Relaxed structures from a DFT study of a neutral Ge atom on Si's site in H-covered Si(001)-2×1, strained by +1.5% in its plane

They can include metastable forms and reference structures, such as a clean host or a free molecule. Learned potentials proposed many of the starting structures, and made any amorphous part.

A slab (GeH48Si223), relaxed in r2SCAN+rVV10 with the first 64 atoms held:
272
Lattice="15.6054 0 0 0 15.6054 0 0 0 32.5" pbc="T T F"
H 1.144 1.951 6
H 2.758 1.951 6
H 5.045 1.951 6
H 6.659 1.951 6
H 8.946 1.951 6
H 10.56 1.951 6
H 12.848 1.951 6
H 14.462 1.951 6
H 1.144 5.852 6
H 2.758 5.852 6
H 5.045 5.852 6
H 6.659 5.852 6
H 8.946 5.852 6
H 10.56 5.852 6
H 12.848 5.852 6
H 14.462 5.852 6
H 1.144 9.753 6
H 2.758 9.753 6
H 5.045 9.753 6
H 6.659 9.753 6
H 8.946 9.753 6
H 10.56 9.753 6
H 12.848 9.753 6
H 14.462 9.753 6
H 1.144 13.655 6
H 2.758 13.655 6
H 5.045 13.655 6
H 6.659 13.655 6
H 8.946 13.655 6
H 10.56 13.655 6
H 12.848 13.655 6
H 14.462 13.655 6
Si 0 1.951 6.955
Si 3.901 1.951 6.955
Si 7.803 1.951 6.955
Si 11.704 1.951 6.955
Si 0 5.852 6.955
Si 3.901 5.852 6.955
Si 7.803 5.852 6.955
Si 11.704 5.852 6.955
Si 0 9.753 6.955
Si 3.901 9.753 6.955
Si 7.803 9.753 6.955
Si 11.704 9.753 6.955
Si 0 13.655 6.955
Si 3.901 13.655 6.955
Si 7.803 13.655 6.955
Si 11.704 13.655 6.955
Si 0 0 8.3
Si 3.901 0 8.3
Si 7.803 0 8.3
Si 11.704 0 8.3
Si 0 3.901 8.3
Si 3.901 3.901 8.3
Si 7.803 3.901 8.3
Si 11.704 3.901 8.3
Si 0 7.803 8.3
Si 3.901 7.803 8.3
Si 7.803 7.803 8.3
Si 11.704 7.803 8.3
Si 0 11.704 8.3
Si 3.901 11.704 8.3
Si 7.803 11.704 8.3
Si 11.704 11.704 8.3
Si 1.95 -0.001 9.639
Si 5.852 0 9.646
Si 9.753 0 9.64
Si 13.655 -0.001 9.645
Si 1.951 3.901 9.639
Si 5.852 3.901 9.646
Si 9.753 3.901 9.64
Si 13.655 3.901 9.646
Si 1.951 7.803 9.639
Si 5.852 7.803 9.646
Si 9.753 7.803 9.639
Si 13.655 7.803 9.646
Si 1.95 11.705 9.639
Si 5.852 11.704 9.646
Si 9.753 11.704 9.64
Si 13.655 11.705 9.645
Si 1.95 1.95 10.978
Si 13.656 1.949 10.991
Si 5.852 1.951 10.992
Si 9.753 1.95 10.98
Si 1.95 5.852 10.98
Si 5.852 5.852 10.992
Si 9.754 5.852 10.98
Si 13.655 5.852 10.992
Si 1.95 9.755 10.978
Si 5.852 9.754 10.992
Si 9.753 9.754 10.98
Si 13.656 9.754 10.991
Si 1.951 13.655 10.98
Si 5.852 13.655 10.992
Si 9.753 13.655 10.981
Si 13.655 13.655 10.992
Si 0.007 1.95 12.329
Si 3.892 1.949 12.327
Si 11.699 1.949 12.327
Si 7.81 1.951 12.33
Si 0.007 5.852 12.33
Si 3.894 5.852 12.329
Si 7.81 5.852 12.329
Si 11.698 5.852 12.329
Si 0.007 9.754 12.329
Si 3.892 9.756 12.327
Si 7.81 9.753 12.33
Si 11.699 9.756 12.327
Si 0.007 13.654 12.33
Si 3.894 13.655 12.33
Si 7.81 13.655 12.33
Si 11.697 13.655 12.33
Si 0.011 0 13.674
Si 3.891 0 13.674
Si 7.813 0 13.675
Si 11.694 0 13.674
Si 0.011 3.901 13.674
Si 3.888 3.899 13.669
Si 7.813 3.902 13.674
Si 11.697 3.899 13.67
Si 0.011 7.803 13.673
Si 3.888 7.806 13.67
Si 7.813 7.802 13.674
Si 11.697 7.806 13.67
Si 0.011 11.704 13.674
Si 3.891 11.704 13.674
Si 7.813 11.704 13.674
Si 11.694 11.704 13.674
Si 1.951 0 15.041
Si 5.852 0 14.995
Si 9.754 0 15.041
Si 13.655 0 14.995
Si 1.95 3.901 15.041
Si 5.847 3.898 14.989
Si 9.758 3.898 15.036
Si 13.655 3.901 14.994
Si 1.95 7.803 15.041
Si 5.847 7.807 14.989
Si 9.758 7.806 15.036
Si 13.655 7.803 14.994
Si 1.951 11.704 15.041
Si 5.852 11.704 14.995
Si 9.754 11.704 15.041
Si 13.655 11.704 14.995
Si 5.851 1.951 16.33
Si 13.655 1.95 16.329
Si 5.823 5.852 16.309
Si 13.659 5.852 16.329
Si 5.851 9.753 16.33
Si 13.655 9.754 16.329
Si 5.852 13.655 16.33
Si 13.655 13.655 16.329
Si 1.951 1.951 16.395
Si 9.754 1.951 16.396
Si 1.947 5.852 16.395
Si 9.78 5.852 16.376
Si 1.951 9.754 16.395
Si 9.754 9.753 16.396
Si 1.951 13.655 16.396
Si 9.753 13.655 16.396
Si 7.767 1.944 17.707
Si 11.74 1.95 17.706
Si 3.937 1.95 17.707
Si 15.57 1.951 17.706
Si 3.93 5.852 17.706
Ge 7.766 5.852 17.707
Si 11.747 5.852 17.706
Si 15.57 5.852 17.707
Si 3.937 9.754 17.707
Si 7.767 9.761 17.707
Si 11.74 9.754 17.706
Si 15.57 9.754 17.706
Si 3.937 13.655 17.707
Si 7.767 13.655 17.707
Si 11.74 13.655 17.706
Si 15.57 13.655 17.706
Si 3.951 0 19.051
Si 11.754 0 19.051
Si 15.556 0 19.051
Si 3.952 3.901 19.051
Si 7.754 3.874 19.071
Si 11.754 3.9 19.05
Si 15.556 3.901 19.051
Si 3.952 7.804 19.051
Si 7.754 7.831 19.071
Si 11.754 7.804 19.05
Si 15.556 7.803 19.051
Si 3.951 11.704 19.051
Si 7.753 11.708 19.052
Si 11.754 11.704 19.051
Si 15.556 11.704 19.051
Si 7.753 15.602 19.052
Si 1.951 0 20.288
Si 9.754 0 20.289
Si 1.951 3.901 20.288
Si 9.757 3.896 20.294
Si 1.951 7.803 20.288
Si 9.757 7.808 20.294
Si 1.951 11.704 20.288
Si 9.754 11.705 20.289
Si 5.852 -0.001 20.499
Si 13.655 0 20.497
Si 5.849 3.896 20.505
Si 13.655 3.901 20.497
Si 5.849 7.808 20.505
Si 13.655 7.803 20.497
Si 5.852 11.705 20.499
Si 13.655 11.704 20.497
Si 9.757 1.947 21.597
Si 1.951 1.95 21.592
Si 1.951 5.852 21.59
Si 9.753 5.852 21.591
Si 1.951 9.754 21.592
Si 9.757 9.757 21.597
Si 1.95 13.655 21.591
Si 9.754 13.655 21.592
Si 5.85 1.947 21.889
Si 13.655 1.95 21.883
Si 5.853 5.852 21.884
Si 13.655 5.852 21.882
Si 5.85 9.757 21.889
Si 13.655 9.754 21.883
Si 5.851 13.655 21.885
Si 13.654 13.655 21.882
Si 3.776 1.948 23.093
Si 7.926 1.949 23.091
Si 11.584 1.948 23.094
Si 0.123 1.95 23.088
Si 0.123 5.852 23.087
Si 3.778 5.852 23.089
Si 7.926 5.852 23.09
Si 11.581 5.852 23.088
Si 0.123 9.754 23.088
Si 3.776 9.756 23.093
Si 7.926 9.755 23.091
Si 11.584 9.756 23.094
Si 0.122 13.655 23.088
Si 3.777 13.655 23.09
Si 7.926 13.654 23.09
Si 11.582 13.655 23.09
Si 0.742 -0.001 24.287
Si 8.549 -0.001 24.289
Si 0.744 3.901 24.286
Si 3.156 3.902 24.287
Si 8.548 3.901 24.288
Si 10.96 3.901 24.287
Si 0.744 7.802 24.286
Si 3.156 7.802 24.287
Si 8.548 7.803 24.287
Si 10.96 7.803 24.287
Si 0.742 11.705 24.287
Si 3.153 11.706 24.29
Si 8.549 11.705 24.289
Si 10.961 11.706 24.291
Si 3.153 15.604 24.29
Si 10.961 15.603 24.291
H 0.223 -0.001 25.688
H 0.227 3.901 25.687
H 3.672 3.903 25.689
H 8.032 3.901 25.689
H 11.476 3.904 25.689
H 0.226 7.802 25.687
H 3.671 7.801 25.689
H 8.032 7.801 25.689
H 11.476 7.8 25.689
H 0.222 11.704 25.688
H 3.669 11.707 25.691
H 8.031 11.706 25.69
H 11.477 11.71 25.692
H 3.669 15.603 25.691
H 8.031 15.602 25.69
H 11.477 15.599 25.692

A slab (GeH48Si223), relaxed in r2SCAN+rVV10 with the first 64 atoms held:
272
Lattice="15.6054 0 0 0 15.6054 0 0 0 32.5" pbc="T T F"
H 1.144 1.951 6
H 2.758 1.951 6
H 5.045 1.951 6
H 6.659 1.951 6
H 8.946 1.951 6
H 10.56 1.951 6
H 12.848 1.951 6
H 14.462 1.951 6
H 1.144 5.852 6
H 2.758 5.852 6
H 5.045 5.852 6
H 6.659 5.852 6
H 8.946 5.852 6
H 10.56 5.852 6
H 12.848 5.852 6
H 14.462 5.852 6
H 1.144 9.753 6
H 2.758 9.753 6
H 5.045 9.753 6
H 6.659 9.753 6
H 8.946 9.753 6
H 10.56 9.753 6
H 12.848 9.753 6
H 14.462 9.753 6
H 1.144 13.655 6
H 2.758 13.655 6
H 5.045 13.655 6
H 6.659 13.655 6
H 8.946 13.655 6
H 10.56 13.655 6
H 12.848 13.655 6
H 14.462 13.655 6
Si 0 1.951 6.955
Si 3.901 1.951 6.955
Si 7.803 1.951 6.955
Si 11.704 1.951 6.955
Si 0 5.852 6.955
Si 3.901 5.852 6.955
Si 7.803 5.852 6.955
Si 11.704 5.852 6.955
Si 0 9.753 6.955
Si 3.901 9.753 6.955
Si 7.803 9.753 6.955
Si 11.704 9.753 6.955
Si 0 13.655 6.955
Si 3.901 13.655 6.955
Si 7.803 13.655 6.955
Si 11.704 13.655 6.955
Si 0 0 8.3
Si 3.901 0 8.3
Si 7.803 0 8.3
Si 11.704 0 8.3
Si 0 3.901 8.3
Si 3.901 3.901 8.3
Si 7.803 3.901 8.3
Si 11.704 3.901 8.3
Si 0 7.803 8.3
Si 3.901 7.803 8.3
Si 7.803 7.803 8.3
Si 11.704 7.803 8.3
Si 0 11.704 8.3
Si 3.901 11.704 8.3
Si 7.803 11.704 8.3
Si 11.704 11.704 8.3
Si 1.951 0 9.64
Si 5.852 0 9.646
Si 9.754 0 9.64
Si 13.655 0 9.646
Si 1.951 3.901 9.64
Si 5.85 3.899 9.644
Si 9.755 3.899 9.637
Si 13.655 3.901 9.646
Si 1.951 7.803 9.64
Si 5.852 7.803 9.646
Si 9.753 7.803 9.64
Si 13.655 7.803 9.647
Si 1.951 11.704 9.64
Si 5.85 11.707 9.644
Si 9.755 11.707 9.637
Si 13.655 11.704 9.646
Si 9.754 1.95 10.981
Si 1.951 1.951 10.981
Si 5.852 1.95 10.993
Si 13.655 1.95 10.993
Si 5.849 5.848 10.988
Si 9.757 5.848 10.976
Si 1.951 5.852 10.981
Si 13.655 5.852 10.993
Si 1.951 9.753 10.981
Si 5.849 9.757 10.988
Si 9.757 9.757 10.976
Si 13.654 9.753 10.993
Si 1.951 13.655 10.981
Si 5.852 13.655 10.993
Si 9.753 13.655 10.981
Si 13.655 13.655 10.993
Si 7.81 1.947 12.331
Si 0.007 1.95 12.331
Si 3.894 1.951 12.331
Si 11.697 1.951 12.331
Si 7.81 5.825 12.312
Si 0.007 5.852 12.331
Si 3.894 5.852 12.331
Si 11.697 5.852 12.332
Si 0.007 9.753 12.331
Si 3.894 9.754 12.331
Si 7.81 9.78 12.312
Si 11.697 9.754 12.332
Si 0.007 13.655 12.331
Si 3.894 13.655 12.331
Si 7.81 13.659 12.331
Si 11.697 13.655 12.331
Si 0.011 0 13.675
Si 3.891 0 13.675
Si 7.813 0 13.676
Si 11.694 0 13.675
Si 0.011 3.901 13.675
Si 3.89 3.901 13.675
Si 7.813 3.894 13.675
Si 11.694 3.901 13.675
Si 0.011 7.802 13.675
Si 3.883 7.803 13.676
Ge 7.814 7.803 13.677
Si 11.701 7.803 13.676
Si 0.01 11.704 13.675
Si 3.89 11.705 13.675
Si 7.813 11.711 13.675
Si 11.694 11.705 13.675
Si 1.95 0 15.042
Si 5.851 0 14.996
Si 9.754 0 15.043
Si 13.655 0 14.996
Si 1.95 3.901 15.043
Si 5.851 3.902 14.996
Si 9.754 3.902 15.042
Si 13.655 3.901 14.996
Si 1.947 7.803 15.044
Si 5.824 7.803 15.017
Si 13.659 7.803 14.997
Si 1.95 11.704 15.043
Si 5.851 11.704 14.996
Si 9.754 11.704 15.042
Si 13.655 11.704 14.996
Si 9.782 7.803 15.064
Si 5.852 1.951 16.331
Si 13.655 1.951 16.331
Si 5.847 5.848 16.337
Si 13.656 5.851 16.331
Si 5.847 9.757 16.337
Si 13.655 9.754 16.331
Si 5.851 13.655 16.331
Si 13.655 13.655 16.331
Si 1.95 1.951 16.397
Si 9.754 1.951 16.397
Si 9.759 5.848 16.403
Si 1.95 5.851 16.397
Si 1.95 9.754 16.398
Si 9.758 9.757 16.403
Si 1.95 13.655 16.397
Si 9.754 13.655 16.397
Si 3.936 1.951 17.708
Si 7.767 1.951 17.707
Si 11.74 1.95 17.708
Si 15.57 1.951 17.708
Si 3.934 5.849 17.713
Si 11.744 5.849 17.713
Si 7.767 5.853 17.708
Si 15.57 5.851 17.709
Si 3.933 9.756 17.713
Si 7.767 9.753 17.708
Si 11.743 9.756 17.713
Si 15.57 9.754 17.709
Si 3.936 13.655 17.708
Si 7.767 13.655 17.707
Si 11.74 13.655 17.708
Si 15.57 13.655 17.708
Si 3.951 0 19.052
Si 7.753 0 19.051
Si 11.754 0 19.052
Si 15.556 0 19.052
Si 3.949 3.899 19.055
Si 7.753 3.902 19.052
Si 11.756 3.899 19.056
Si 15.556 3.901 19.053
Si 3.95 7.803 19.053
Si 7.753 7.803 19.052
Si 11.755 7.803 19.053
Si 15.556 7.803 19.052
Si 3.949 11.706 19.055
Si 7.753 11.704 19.052
Si 11.756 11.706 19.055
Si 15.556 11.705 19.053
Si 1.95 0 20.29
Si 9.753 0 20.289
Si 1.949 3.9 20.292
Si 9.754 3.901 20.289
Si 1.95 7.803 20.29
Si 9.754 7.803 20.289
Si 1.949 11.706 20.292
Si 9.754 11.705 20.289
Si 5.852 0 20.498
Si 13.655 0 20.499
Si 5.852 3.901 20.499
Si 13.656 3.9 20.502
Si 5.852 7.803 20.499
Si 13.656 7.803 20.5
Si 5.852 11.705 20.499
Si 13.656 11.706 20.502
Si 1.95 1.95 21.594
Si 9.753 1.95 21.592
Si 1.95 5.852 21.593
Si 9.754 5.852 21.592
Si 1.95 9.754 21.593
Si 9.754 9.754 21.592
Si 1.95 13.656 21.594
Si 9.753 13.655 21.592
Si 13.656 1.949 21.886
Si 5.852 1.951 21.884
Si 5.852 5.852 21.884
Si 13.655 5.852 21.885
Si 5.852 9.754 21.884
Si 13.655 9.754 21.885
Si 5.852 13.655 21.884
Si 13.656 13.656 21.886
Si 0.123 1.949 23.093
Si 3.779 1.95 23.09
Si 7.926 1.95 23.09
Si 11.581 1.95 23.09
Si 0.123 5.852 23.091
Si 3.779 5.852 23.089
Si 7.926 5.852 23.089
Si 11.581 5.852 23.09
Si 0.123 9.753 23.091
Si 3.779 9.753 23.089
Si 7.926 9.753 23.089
Si 11.581 9.753 23.089
Si 0.123 13.656 23.093
Si 3.779 13.655 23.09
Si 7.926 13.655 23.09
Si 11.581 13.655 23.09
Si 0.746 0 24.292
Si 3.158 0 24.289
Si 8.547 0 24.288
Si 10.959 0 24.288
Si 0.746 3.901 24.289
Si 3.158 3.901 24.288
Si 8.547 3.901 24.287
Si 10.959 3.901 24.287
Si 0.745 7.803 24.289
Si 3.157 7.803 24.287
Si 8.547 7.803 24.287
Si 10.959 7.803 24.287
Si 0.745 11.704 24.289
Si 3.157 11.704 24.288
Si 8.547 11.704 24.287
Si 10.959 11.704 24.287
H 0.231 0 25.693
H 3.676 0 25.69
H 8.03 -0.001 25.689
H 11.475 0 25.689
H 0.23 3.901 25.69
H 3.675 3.901 25.689
H 8.03 3.901 25.689
H 11.476 3.901 25.689
H 0.229 7.802 25.69
H 3.675 7.803 25.688
H 8.031 7.802 25.688
H 11.476 7.803 25.688
H 0.229 11.703 25.691
H 3.674 11.704 25.689
H 8.03 11.703 25.689
H 11.476 11.704 25.689
